Relaxed structures from a DFT study of interstitial H near the interface of amorphous HfO2 on amorphous InGaZn4O7

They can include metastable forms and reference structures, such as a clean host or a free molecule. Learned potentials proposed many of the starting structures, and made any amorphous part.

A periodic cell (Ga22HHf80In22O314Zn88, charge -1), relaxed in HSE06:
527
Lattice="11 11 0 -11 11 0 0 0 26.5684" pbc="T T T"
O -6.61 8.61 0.123
O 4.392 8.61 0.137
O -0.052 7.114 0.545
O -0.057 18.109 0.547
O 2.944 6.483 0.651
O 2.943 17.477 0.652
In 1.459 2.512 0.845
In 1.467 13.512 0.842
O -4.225 8.962 0.901
O 6.771 8.958 0.914
O -1.286 9.497 0.867
O -1.29 20.492 0.881
Zn 0.162 10.784 1.042
Zn 0.152 21.785 1.049
Zn -3.662 7.093 1.092
Zn -3.658 18.092 1.103
O -4.841 5.543 1.312
O -4.839 16.54 1.314
Zn -8.145 8.369 1.425
Zn 2.858 8.37 1.438
Zn -5.094 12.778 1.407
Zn 5.894 12.785 1.424
O 1.284 4.475 1.452
O -9.143 9.964 1.483
O 1.863 9.968 1.497
O -5.849 10.969 1.506
O 5.157 10.971 1.511
O 1.283 15.473 1.46
In -3.017 10.501 1.561
In 7.98 10.501 1.567
O -0.14 1.581 2.022
Zn 4.42 6.042 1.967
O -0.135 12.583 2.013
Zn 4.415 17.031 1.97
Zn -0.835 7.918 2.171
Zn -7.688 11.067 2.161
Zn 3.32 11.07 2.172
Zn -0.836 18.915 2.18
O -3.174 12.422 2.282
O 7.815 12.427 2.274
Zn -5.471 9.146 2.478
Zn 5.532 9.144 2.495
O -8.387 12.868 2.47
O 2.622 12.874 2.469
O -5.593 14.205 2.587
O 5.391 14.23 2.581
O -2.116 4.116 2.689
Zn -4.095 4.371 2.701
O -2.112 15.12 2.687
Zn -4.094 15.364 2.703
Ga -1.705 2.356 2.762
O -2.575 7.24 2.769
Ga -1.698 13.361 2.757
O -2.573 18.233 2.784
O -6.78 7.817 2.87
O 4.224 7.814 2.882
Zn 1.476 5.185 3.188
Zn 1.472 16.177 3.204
O 3.458 5.42 3.599
O -3.975 9.958 3.563
O 7.047 9.951 3.569
O 3.451 16.43 3.614
Zn 0.977 1.85 3.727
O 0.111 6.511 3.654
Zn 0.985 12.852 3.715
In -7.269 14.216 3.716
In 3.734 14.214 3.734
O 0.111 17.505 3.666
O -0.752 9.176 3.908
O -0.749 20.17 3.923
O -7.047 10.602 4.026
O 3.973 10.598 4.027
In -1.967 5.707 4.116
In -1.964 16.698 4.129
O 1.719 3.542 4.408
Zn -2.802 8.673 4.4
Zn 8.207 8.664 4.421
Zn -5.244 11.23 4.393
Zn 5.779 11.2 4.417
O 1.727 14.536 4.431
O -1.052 1.879 4.499
O -1.041 12.89 4.494
O -3.92 4.89 4.622
Ga 3.607 7.043 4.611
O 2.181 8.363 4.583
O -3.919 15.884 4.622
Ga 3.614 18.064 4.595
O 2.176 19.361 4.597
Zn 10.123 10.941 4.737
Zn -0.875 10.952 4.704
Ga 0.396 7.96 4.764
Ga 0.39 18.951 4.781
O -6.005 13.094 5.043
O 5.019 13.076 5.031
O -9.753 11.312 5.13
O 1.256 11.303 5.088
Ga -8.288 10.043 5.188
Ga 2.726 10.037 5.181
Zn -4.646 14.377 5.504
Zn 6.359 14.372 5.485
O -2.724 7.203 5.648
O -5.96 7.405 5.697
O 5.04 7.392 5.708
O -2.725 18.194 5.672
Zn 1.039 4.698 5.876
O -0.967 4.97 5.85
Zn 1.039 15.687 5.912
O -0.965 15.965 5.864
Zn -1.445 3.069 6.094
Zn -4.485 6.16 6.091
O -2.134 10.446 6.085
O 8.899 10.426 6.135
Zn -1.44 14.066 6.098
Zn -4.483 17.157 6.085
O 2.376 6.099 6.22
O 2.358 17.096 6.273
O 6.005 10.838 6.403
O -5.016 10.879 6.384
O 0.077 7.956 6.567
Ga 1.172 12.342 6.647
O 0.065 18.943 6.584
Ga 1.153 1.352 6.689
Zn -5.663 9.006 6.75
O -3.24 13.439 6.736
O 7.758 13.425 6.729
Zn 5.313 8.957 6.841
Zn -6.357 12.341 6.778
Zn 4.666 12.303 6.759
O 0.46 3.015 6.9
O -7.723 9.52 6.898
O 3.279 9.497 6.894
Ga -3.337 11.535 6.937
O 0.459 13.993 6.92
O -5.644 15.525 6.896
O 5.338 15.525 6.878
Ga 7.675 11.51 6.964
In -1.55 6.583 7.305
Zn -0.848 9.589 7.311
In -1.549 17.583 7.333
O -8.173 12.142 7.429
O 2.844 12.11 7.369
Zn -0.817 20.583 7.401
Zn 3.71 5.345 7.467
Zn 2.014 7.698 7.539
Zn 3.688 16.317 7.49
Zn 1.946 18.665 7.575
O 0.077 11.309 7.705
O 0.07 0.331 7.774
O -3.387 5.563 7.962
O -3.381 16.558 7.995
O -4.683 8.358 8.344
O 6.276 8.354 8.438
In -4.44 14.706 8.448
In 6.556 14.673 8.399
Ga -8.352 10.47 8.491
Ga 2.684 10.477 8.493
O 5.216 13.026 8.485
O -5.784 13.063 8.51
Zn 0.664 3.955 8.676
O -0.321 5.63 8.723
O -1.662 8.422 8.694
O -3.325 11.28 8.744
Zn 0.627 14.898 8.717
O -0.32 16.593 8.73
O 3.496 6.906 8.769
O 1.465 9.12 8.85
O 7.709 11.281 8.774
O -1.62 19.425 8.779
O 1.411 20.126 8.843
O 2.62 4.187 8.912
O 2.592 15.166 8.888
O 3.44 17.923 8.853
Zn -7.706 13.383 9.232
Zn 3.322 13.382 9.205
Zn -6.376 8.35 9.447
Ga 0.257 11.941 9.437
Ga 0.24 0.946 9.51
In -4.236 6.439 9.635
O -6.812 10.256 9.599
O 4.203 10.273 9.635
Zn -5.279 11.569 9.603
Zn 5.763 11.569 9.623
In -4.255 17.528 9.618
Zn 4.564 8.333 9.699
O -0.221 2.656 9.785
In -3.359 9.362 9.783
O 2.058 11.823 9.8
O -0.324 13.602 9.811
In 7.697 9.38 9.853
O -8.951 11.776 9.861
O 5.307 15.949 10.007
O -5.632 15.961 10.072
In -0.151 8.959 10.181
O 7.311 14.182 10.326
In -0.073 19.985 10.35
In 3.319 5.586 10.432
O -0.883 10.899 10.375
Zn -2.761 12.363 10.434
O -3.661 14.133 10.409
In 3.275 16.533 10.444
Ga -0.713 5.97 10.464
Zn 8.248 12.418 10.488
Ga -0.713 16.947 10.466
O 10.126 10.959 10.552
O -4.945 7.986 10.834
O -2.559 6.08 10.897
O 6.242 8.078 10.947
O -2.561 17.113 10.86
O 0.487 7.234 11.048
O 4.08 13.144 11.036
O -4.132 11.006 11.082
O 6.924 11.053 11.123
O -6.954 13.128 11.062
O 0.539 18.143 11.063
Zn 5.579 14.416 11.349
O -2.108 8.887 11.443
Zn -5.458 14.383 11.38
In -7.659 10.989 11.537
O -2.014 19.847 11.501
O 3.748 7.394 11.555
In 3.393 11.062 11.554
Zn -2.573 15.274 11.62
Zn -0.112 2.742 11.725
Zn -2.474 4.181 11.675
O -0.44 4.666 11.716
O -0.577 15.565 11.702
Zn -0.243 13.633 11.771
O -9.378 9.801 11.932
O 1.641 9.987 11.991
O -1.938 2.17 12.138
Zn 2.028 8.116 12.075
O 2.292 15.63 12.07
O 3.715 17.915 12.079
O 2.464 4.74 12.155
Zn -1.559 10.618 12.223
Zn 2.052 18.951 12.194
O -1.935 12.599 12.286
Zn 9.36 10.568 12.351
Zn -8.255 13.702 12.44
Zn 2.762 13.719 12.421
Zn -2.685 7.392 12.529
Ga -5.823 7.953 12.548
Zn -2.734 18.363 12.519
Ga 5.182 8.054 12.605
O -6.281 9.73 12.579
O 4.793 9.87 12.663
Zn -4.637 10.797 12.941
O 1.014 1.859 12.974
Zn 6.493 10.89 13.027
O 1.02 12.914 12.995
Zn 0.668 5.528 13.078
Zn 0.558 16.42 13.073
O -5.875 14.966 13.224
O 5.146 15.083 13.156
O 6.504 6.971 13.389
O -4.449 7.07 13.411
H 8.421 11.29 13.518
O -7.27 11.911 13.456
O 3.733 12.057 13.463
O -2.824 15.088 13.545
O -2.78 4.243 13.643
Zn 3.486 16.18 13.606
O 1.479 7.227 13.7
Zn -9.918 10.823 13.691
Zn 1.071 10.925 13.709
O -4.481 12.609 13.816
O 6.601 12.781 13.813
O 1.425 18.068 13.796
Zn 3.471 4.939 13.856
O -1.453 6.764 13.902
O -0.783 10.01 13.864
Ga -2.754 13.264 13.856
Ga 8.375 13.364 13.871
O -1.476 17.623 13.87
O -0.679 20.844 13.916
Zn -4.496 5.138 13.979
Zn -4.51 16.063 13.953
Zn -0.21 8.173 14.295
O 7.046 9.472 14.34
O -3.829 9.617 14.288
Zn -0.225 19.022 14.346
O 2.863 3.12 14.441
O 2.968 14.283 14.427
O 0.013 4.44 14.636
O 4.489 8.106 14.611
Zn -6.914 10.242 14.618
Zn 4.095 10.345 14.579
Hf -6.241 13.2 14.709
Hf 4.846 13.323 14.669
O -0.078 15.28 14.662
O -6.474 8.211 14.751
O -8.788 9.686 14.897
O 2.242 9.782 14.935
Hf 0.943 2.655 14.996
Hf 1.163 13.736 14.997
O -1.377 1.964 15.199
O -1.721 12.526 15.182
Hf -1.706 5.312 15.318
Hf 8.732 10.214 15.28
Hf 2.585 7.733 15.402
Hf -2.247 10.352 15.368
Hf -1.743 16.253 15.358
O 3.017 5.753 15.534
Hf 6.476 7.802 15.502
Hf -4.49 7.886 15.525
O 3.133 16.773 15.457
Hf 2.591 18.715 15.455
O -3.738 5.97 15.633
O -9.99 11.789 15.562
O 0.985 11.898 15.603
O -3.763 16.858 15.607
O -6.234 11.666 16.043
O 4.839 11.727 15.978
O 0.646 7.966 16.117
O -2.532 8.4 16.136
O -5.987 14.755 16.061
O 5.126 14.818 16.054
O -2.514 19.287 16.064
O -2.828 14.748 16.234
O 0.654 18.939 16.189
O -2.804 3.876 16.306
O 7.657 11.531 16.397
O -0.724 10.031 16.599
O -3.457 11.448 16.578
O -0.797 20.997 16.623
O 1.745 3.272 16.801
O 1.841 14.339 16.836
Hf -9.717 10.257 16.858
Hf 1.324 10.297 16.859
O -5.634 6.571 17.042
O 5.37 6.571 17.015
O -5.128 9.101 17.037
O 5.88 9.105 16.96
Hf 3.408 15.648 17.125
O -1.194 17.022 17.143
Hf 3.312 4.581 17.187
O -1.179 6.066 17.154
O 2.911 8.744 17.191
O -8.109 8.764 17.225
Hf -2.273 13.064 17.224
Hf 8.79 13.133 17.182
Hf -4.393 4.766 17.381
Hf -0.908 8.068 17.435
Hf -4.438 15.687 17.371
Hf -0.924 19.036 17.455
Hf 5.915 11.07 17.6
Hf -5.149 11.06 17.69
O -0.743 3.529 18.094
O -9.078 11.674 18.076
O 1.947 11.715 18.079
O -0.759 14.505 18.05
Hf -6.531 7.926 18.208
Hf 4.484 7.925 18.181
O -0.834 1.047 18.276
O -0.858 12.033 18.312
O -3.776 13.826 18.326
O 7.258 13.848 18.304
O 2.975 17.22 18.337
O 2.987 6.209 18.372
Hf 0.9 2.283 18.522
Hf 0.908 13.313 18.517
O -6.134 15.237 18.513
O 4.892 15.264 18.513
O 0.341 9.388 18.626
O -3.348 16.754 18.729
O 0.277 20.405 18.657
O -3.319 5.849 18.784
O -2.227 8.656 18.932
O 4.762 9.904 18.903
O 7.519 11.264 18.922
O -2.277 19.649 18.899
O -6.266 9.871 18.991
O -3.515 11.258 19.041
O 2.327 3.786 19.188
Hf -1.439 5.116 19.193
O -5.914 12.469 19.235
O 5.114 12.491 19.184
O 2.314 14.787 19.246
Hf -1.48 16.073 19.184
O 0.33 6.861 19.38
O 0.329 17.879 19.362
Hf 9.379 10.594 19.527
Hf -1.641 10.598 19.576
O -5.37 7.413 19.847
O 5.64 7.446 19.84
Hf 1.858 5.664 20.103
Hf -6.815 14.205 20.108
Hf 4.189 14.223 20.084
Hf 1.851 16.671 20.088
Hf 7.199 12.977 20.245
Hf -3.337 7.66 20.284
Hf 7.661 7.705 20.314
Hf -3.803 12.958 20.327
O -2.37 3.637 20.378
Hf 1.063 8.742 20.358
O -2.357 14.598 20.369
Hf 1.054 19.746 20.366
O 0.619 1.99 20.532
O 2.403 10.286 20.541
Hf 4.362 10.963 20.506
O 0.629 12.98 20.52
O -8.612 10.292 20.574
Hf -6.655 10.948 20.579
O 2.754 18.563 20.639
O -0.06 4.663 20.737
O 2.756 7.557 20.657
O -0.074 15.665 20.721
O 8.967 12.112 20.794
O -2.004 6.398 20.943
O -2.023 12.098 20.866
O -2.028 17.388 20.913
O -0.119 10.317 21.048
O -0.13 21.327 21.049
O -5.104 14.396 21.114
O 5.904 14.38 21.106
O 3.562 4.955 21.202
O -7.682 12.646 21.191
O 3.335 12.64 21.159
O 3.586 15.996 21.193
O -2.649 9.498 21.298
O 8.361 9.504 21.268
O -4.849 11.497 21.449
O 6.171 11.496 21.379
Hf -1.022 2.719 21.566
Hf -0.986 13.713 21.567
Hf -6.307 7.36 21.676
Hf 4.689 7.395 21.676
Hf -9.438 11.695 21.835
Hf 1.591 11.683 21.823
O -6.289 9.419 21.91
O 4.706 9.451 21.874
O -0.042 7.977 22.075
O -0.053 18.971 22.064
O -4.288 7.959 22.157
O 6.705 8.001 22.172
O 1.407 5.928 22.325
O 1.398 16.926 22.31
Hf -0.779 16.876 22.443
Hf -0.765 5.873 22.46
O 5.751 5.885 22.631
O -5.25 5.862 22.657
Hf -4.399 10.011 22.717
Hf 6.572 10.059 22.715
O -3.158 13.522 22.671
O 7.885 13.519 22.681
Hf -1.123 9.846 22.838
Hf -1.121 20.852 22.84
O -0.174 1.138 22.944
O -0.146 12.144 22.935
O 1.745 3.253 22.984
O -9.385 9.711 23.011
O 1.652 9.719 22.999
O 1.752 14.268 22.978
Hf 6.557 15.043 22.955
Hf -4.458 15.066 22.969
Hf 2.974 15.689 23.142
O -0.695 3.921 23.192
Hf 2.961 4.675 23.153
O -0.699 14.929 23.184
O -2.717 5.473 23.434
O 3.569 7.269 23.365
O -2.723 16.484 23.426
O 3.558 18.242 23.362
Hf 1.539 7.708 23.456
O 8.277 10.873 23.549
Hf 1.532 18.698 23.454
O -2.719 10.87 23.565
O -6.373 14.479 23.636
O 4.63 14.473 23.624
O -2.172 8.261 23.789
O -8.656 11.982 23.782
O 2.361 11.992 23.771
O -2.166 19.261 23.785
Hf -3.89 7.055 24.092
Hf -3.892 18.076 24.091
O -5.275 11.582 24.238
O 5.733 11.585 24.206
Hf 0.539 2.458 24.483
O -0.032 6.715 24.481
O -4.942 8.875 24.499
O 6.04 8.882 24.501
Hf 0.551 13.46 24.476
O -0.038 17.714 24.476
Hf -3.247 12.498 24.642
Hf 7.765 12.496 24.647
O -0.208 9.65 24.722
O -0.227 20.664 24.741
Hf -6.947 12.873 24.848
Hf 4.06 12.879 24.842
Zn -1.86 4.127 24.883
O 2.468 5.673 24.868
Zn -1.857 15.124 24.878
O 2.462 16.66 24.87
Hf -9.17 10.423 24.999
Hf 1.844 10.428 24.985
O -3.817 14.573 24.962
O 7.178 14.563 24.958
O -1.457 2.091 25.115
O -1.457 13.09 25.087
O 5.595 6.113 25.246
O -5.407 6.115 25.259
O 2.157 8.412 25.271
O 2.148 19.403 25.269
Hf -7.098 7.152 25.471
Hf 3.909 7.161 25.471
O 2.395 2.889 25.597
Hf -1.15 8.09 25.635
O 2.403 13.886 25.597
Hf -1.151 19.089 25.637
O -0.009 4.1 25.727
O -7.34 11.013 25.744
O 3.672 11.014 25.734
O -0.008 15.094 25.727
O -2.804 6.981 25.904
O -2.814 17.997 25.905
O 0.813 0.874 26.05
O 0.819 11.873 26.039
Hf -5.444 10.176 26.051
Hf 5.558 10.171 26.061
O -3.724 11.384 26.311
O 7.282 11.364 26.3
Zn -5.098 15.396 26.254
Zn 5.903 15.392 26.252
Hf 1.086 5.642 26.389
O -5.892 13.595 26.364
O 5.116 13.586 26.363
Hf 1.083 16.637 26.394
